Relaxed crystal structures

BeSnBi2 (I4/mmm), relaxed in r2SCAN+rVV10:
{"group": "I4/mmm", "cell": {"a": 3.563, "c": 16.433}, "sites": [["Be", "2a", 0, 0, 0], ["Sn", "2b", 0, 0, 0.5], ["Bi", "4e", 0, 0, 0.1547]]}

BeSnBi2 (I-42d), relaxed in r2SCAN+rVV10:
{"group": "I-42d", "cell": {"a": 6.22, "c": 12.579}, "sites": [["Be", "4a", 0, 0, 0], ["Sn", "4b", 0, 0, 0.5], ["Bi", "8d", 0.1957, 0.25, 0.125]]}

BeSnBi2 (P4/nmm), relaxed in r2SCAN+rVV10:
{"group": "P4/nmm", "origin": 2, "cell": {"a": 4.109, "c": 12.705}, "sites": [["Be", "2a", 0.75, 0.25, 0], ["Bi", "2c", 0.25, 0.25, 0.1281], ["Sn", "2c", 0.25, 0.25, 0.4181], ["Bi", "2c", 0.25, 0.25, 0.6659]]}

BeSnBi2 (P-3m1), relaxed in r2SCAN+rVV10:
{"group": "P-3m1", "cell": {"a": 4.524, "c": 52.359}, "sites": [["Be", "2d", "1/3", "2/3", 0.021], ["Be", "6i", 0.8353, 0.1647, 0.0161], ["Sn", "2d", "2/3", "1/3", 0.0552], ["Sn", "2d", "2/3", "1/3", 0.1088], ["Sn", "2d", "1/3", "2/3", 0.1279], ["Sn", "2d", "1/3", "2/3", 0.1822], ["Bi", "2c", 0, 0, 0.2077], ["Bi", "2d", "2/3", "1/3", 0.2554], ["Bi", "2d", "1/3", "2/3", 0.286], ["Bi", "2c", 0, 0, 0.3318], ["Bi", "2d", "2/3", "1/3", 0.3625], ["Bi", "2d", "1/3", "2/3", 0.4082], ["Bi", "2c", 0, 0, 0.439], ["Bi", "2d", "2/3", "1/3", 0.4846]]}

BeSnBi2 (P3m1), relaxed in r2SCAN+rVV10:
{"group": "P3m1", "cell": {"a": 4.544, "c": 128.221}, "sites": [["Be", "1b", "1/3", "2/3", 0], ["Be", "3d", 0.8339, 0.1661, 0], ["Be", "1c", "2/3", "1/3", 0.0138], ["Be", "3d", 0.1683, 0.8317, 0.0139], ["Be", "1b", "1/3", "2/3", 0.0289], ["Be", "3d", 0.8366, 0.1634, 0.0274], ["Be", "1c", "2/3", "1/3", 0.9862], ["Be", "3d", 0.1683, 0.8317, 0.9861], ["Be", "1b", "1/3", "2/3", 0.9711], ["Be", "3d", 0.8365, 0.1635, 0.9726], ["Sn", "1c", "2/3", "1/3", 0.0434], ["Sn", "1c", "2/3", "1/3", 0.0651], ["Sn", "1b", "1/3", "2/3", 0.0729], ["Sn", "1b", "1/3", "2/3", 0.095], ["Sn", "1a", 0, 0, 0.1028], ["Sn", "1a", 0, 0, 0.125], ["Sn", "1b", "1/3", "2/3", 0.1327], ["Sn", "1b", "1/3", "2/3", 0.1547], ["Sn", "1c", "2/3", "1/3", 0.1624], ["Sn", "1c", "2/3", "1/3", 0.1844], ["Bi", "1a", 0, 0, 0.1948], ["Bi", "1b", "1/3", "2/3", 0.2142], ["Bi", "1c", "2/3", "1/3", 0.2267], ["Bi", "1a", 0, 0, 0.2454], ["Bi", "1b", "1/3", "2/3", 0.2579], ["Bi", "1c", "2/3", "1/3", 0.2764], ["Bi", "1a", 0, 0, 0.2889], ["Bi", "1b", "1/3", "2/3", 0.3075], ["Bi", "1c", "2/3", "1/3", 0.32], ["Bi", "1a", 0, 0, 0.3385], ["Bi", "1b", "1/3", "2/3", 0.351], ["Bi", "1c", "2/3", "1/3", 0.3696], ["Bi", "1a", 0, 0, 0.3821], ["Bi", "1b", "1/3", "2/3", 0.4006], ["Bi", "1c", "2/3", "1/3", 0.4131], ["Bi", "1a", 0, 0, 0.4317], ["Bi", "1b", "1/3", "2/3", 0.4442], ["Bi", "1c", "2/3", "1/3", 0.4627], ["Bi", "1a", 0, 0, 0.4752], ["Bi", "1b", "1/3", "2/3", 0.4937], ["Bi", "1c", "2/3", "1/3", 0.5062], ["Bi", "1a", 0, 0, 0.5248], ["Bi", "1b", "1/3", "2/3", 0.5373], ["Bi", "1c", "2/3", "1/3", 0.5558], ["Bi", "1a", 0, 0, 0.5683], ["Bi", "1b", "1/3", "2/3", 0.5868], ["Bi", "1c", "2/3", "1/3", 0.5993], ["Bi", "1a", 0, 0, 0.6179], ["Bi", "1b", "1/3", "2/3", 0.6304], ["Bi", "1c", "2/3", "1/3", 0.6489], ["Bi", "1a", 0, 0, 0.6614], ["Bi", "1b", "1/3", "2/3", 0.68], ["Bi", "1c", "2/3", "1/3", 0.6925], ["Bi", "1a", 0, 0, 0.711], ["Bi", "1b", "1/3", "2/3", 0.7235], ["Bi", "1c", "2/3", "1/3", 0.7421], ["Bi", "1a", 0, 0, 0.7546], ["Bi", "1b", "1/3", "2/3", 0.7733], ["Bi", "1c", "2/3", "1/3", 0.7858], ["Bi", "1a", 0, 0, 0.8052], ["Sn", "1b", "1/3", "2/3", 0.8156], ["Sn", "1b", "1/3", "2/3", 0.8376], ["Sn", "1c", "2/3", "1/3", 0.8453], ["Sn", "1c", "2/3", "1/3", 0.8673], ["Sn", "1a", 0, 0, 0.875], ["Sn", "1a", 0, 0, 0.8971], ["Sn", "1b", "1/3", "2/3", 0.9049], ["Sn", "1b", "1/3", "2/3", 0.927], ["Sn", "1c", "2/3", "1/3", 0.9349], ["Sn", "1c", "2/3", "1/3", 0.9566]]}

BeSnBi2 (P3m1), relaxed in r2SCAN+rVV10:
{"group": "P3m1", "cell": {"a": 4.482, "c": 52.564}, "sites": [["Be", "1b", "1/3", "2/3", 0.0228], ["Be", "3d", 0.8354, 0.1646, 0.0231], ["Be", "1c", "2/3", "1/3", 0.9884], ["Be", "3d", 0.1645, 0.8355, 0.9881], ["Sn", "1c", "2/3", "1/3", 0.0679], ["Sn", "1b", "1/3", "2/3", 0.09], ["Sn", "1b", "1/3", "2/3", 0.1441], ["Bi", "1a", 0, 0, 0.1705], ["Bi", "1c", "2/3", "1/3", 0.219], ["Bi", "1b", "1/3", "2/3", 0.25], ["Bi", "1a", 0, 0, 0.2968], ["Bi", "1c", "2/3", "1/3", 0.3278], ["Bi", "1b", "1/3", "2/3", 0.3741], ["Bi", "1a", 0, 0, 0.4051], ["Bi", "1c", "2/3", "1/3", 0.4514], ["Bi", "1b", "1/3", "2/3", 0.4824], ["Bi", "1a", 0, 0, 0.5288], ["Bi", "1c", "2/3", "1/3", 0.5597], ["Bi", "1b", "1/3", "2/3", 0.6061], ["Bi", "1a", 0, 0, 0.6371], ["Bi", "1c", "2/3", "1/3", 0.684], ["Bi", "1b", "1/3", "2/3", 0.7151], ["Bi", "1a", 0, 0, 0.7672], ["Sn", "1b", "1/3", "2/3", 0.7937], ["Sn", "1b", "1/3", "2/3", 0.8473], ["Sn", "1c", "2/3", "1/3", 0.8668], ["Sn", "1c", "2/3", "1/3", 0.921], ["Sn", "1b", "1/3", "2/3", 0.9432]]}

Be2Bi3 (P-3m1), no spin, relaxed in r2SCAN+rVV10:
{"group": "P-3m1", "cell": {"a": 4.449, "c": 28.882}, "sites": [["Be", "2d", "1/3", "2/3", 0.0309], ["Be", "6i", 0.8345, 0.1655, 0.0322], ["Bi", "2d", "2/3", "1/3", 0.1191], ["Bi", "2c", 0, 0, 0.1782], ["Bi", "2d", "1/3", "2/3", 0.2594], ["Bi", "2d", "2/3", "1/3", 0.3179], ["Bi", "2c", 0, 0, 0.4005], ["Bi", "2d", "1/3", "2/3", 0.4585]]}

Be7Sn3Bi2 (P-3m1), no spin, relaxed in r2SCAN+rVV10:
{"group": "P-3m1", "cell": {"a": 4.391, "c": 27.732}, "sites": [["Be", "2d", "2/3", "1/3", 0.0356], ["Be", "6i", 0.1676, 0.8324, 0.0325], ["Be", "6i", 0.8323, 0.1677, 0.1006], ["Sn", "2d", "1/3", "2/3", 0.1535], ["Sn", "2d", "2/3", "1/3", 0.2183], ["Sn", "2d", "2/3", "1/3", 0.3229], ["Bi", "2c", 0, 0, 0.3752], ["Bi", "2d", "1/3", "2/3", 0.4697]]}

BeSnBi2 (P-1), relaxed in r2SCAN+rVV10:
{"group": "P-1", "cell": {"a": 4.401, "b": 4.402, "c": 80.012, "alpha": 89.85, "beta": 89.05, "gamma": 61.25}, "sites": [["Be", "2i", 0.0076, 0.2479, 0.4786], ["Be", "2i", 0.0119, 0.746, 0.4707], ["Be", "2i", 0.2472, 0.4957, 0.4955], ["Be", "2i", 0.2435, 0.9973, 0.5045], ["Be", "2i", 0.51, 0.2469, 0.4709], ["Be", "2i", 0.507, 0.7484, 0.4806], ["Sn", "2i", 0.0583, 0.1604, 0.2159], ["Sn", "2i", -0.0195, 1.1838, 0.4231], ["Sn", "2i", 0.0478, 0.1666, 0.2512], ["Sn", "2i", 0.4778, 0.2628, 0.5504], ["Sn", "2i", 0.38, 0.5053, 0.2642], ["Sn", "2i", 0.3661, 0.5091, 0.2993], ["Bi", "2i", 0.0958, 0.1644, 0.1451], ["Bi", "2i", 0.136, 0.1656, 0.062], ["Bi", "2i", 0.3213, 0.1418, 0.6272], ["Bi", "2i", 0.172, 0.1669, 0.9897], ["Bi", "2i", 0.0209, 1.1903, 0.3519], ["Bi", "2i", 0.3037, 0.1519, 0.683], ["Bi", "2i", 0.212, 0.168, 0.907], ["Bi", "2i", 0.2481, 0.1695, 0.8343], ["Bi", "2i", 0.3183, 0.5125, 0.4039], ["Bi", "2i", 0.4012, 0.4949, 0.1984], ["Bi", "2i", 0.4441, 0.4982, 0.1137], ["Bi", "2i", 0.48, 0.4994, 0.0413]]}
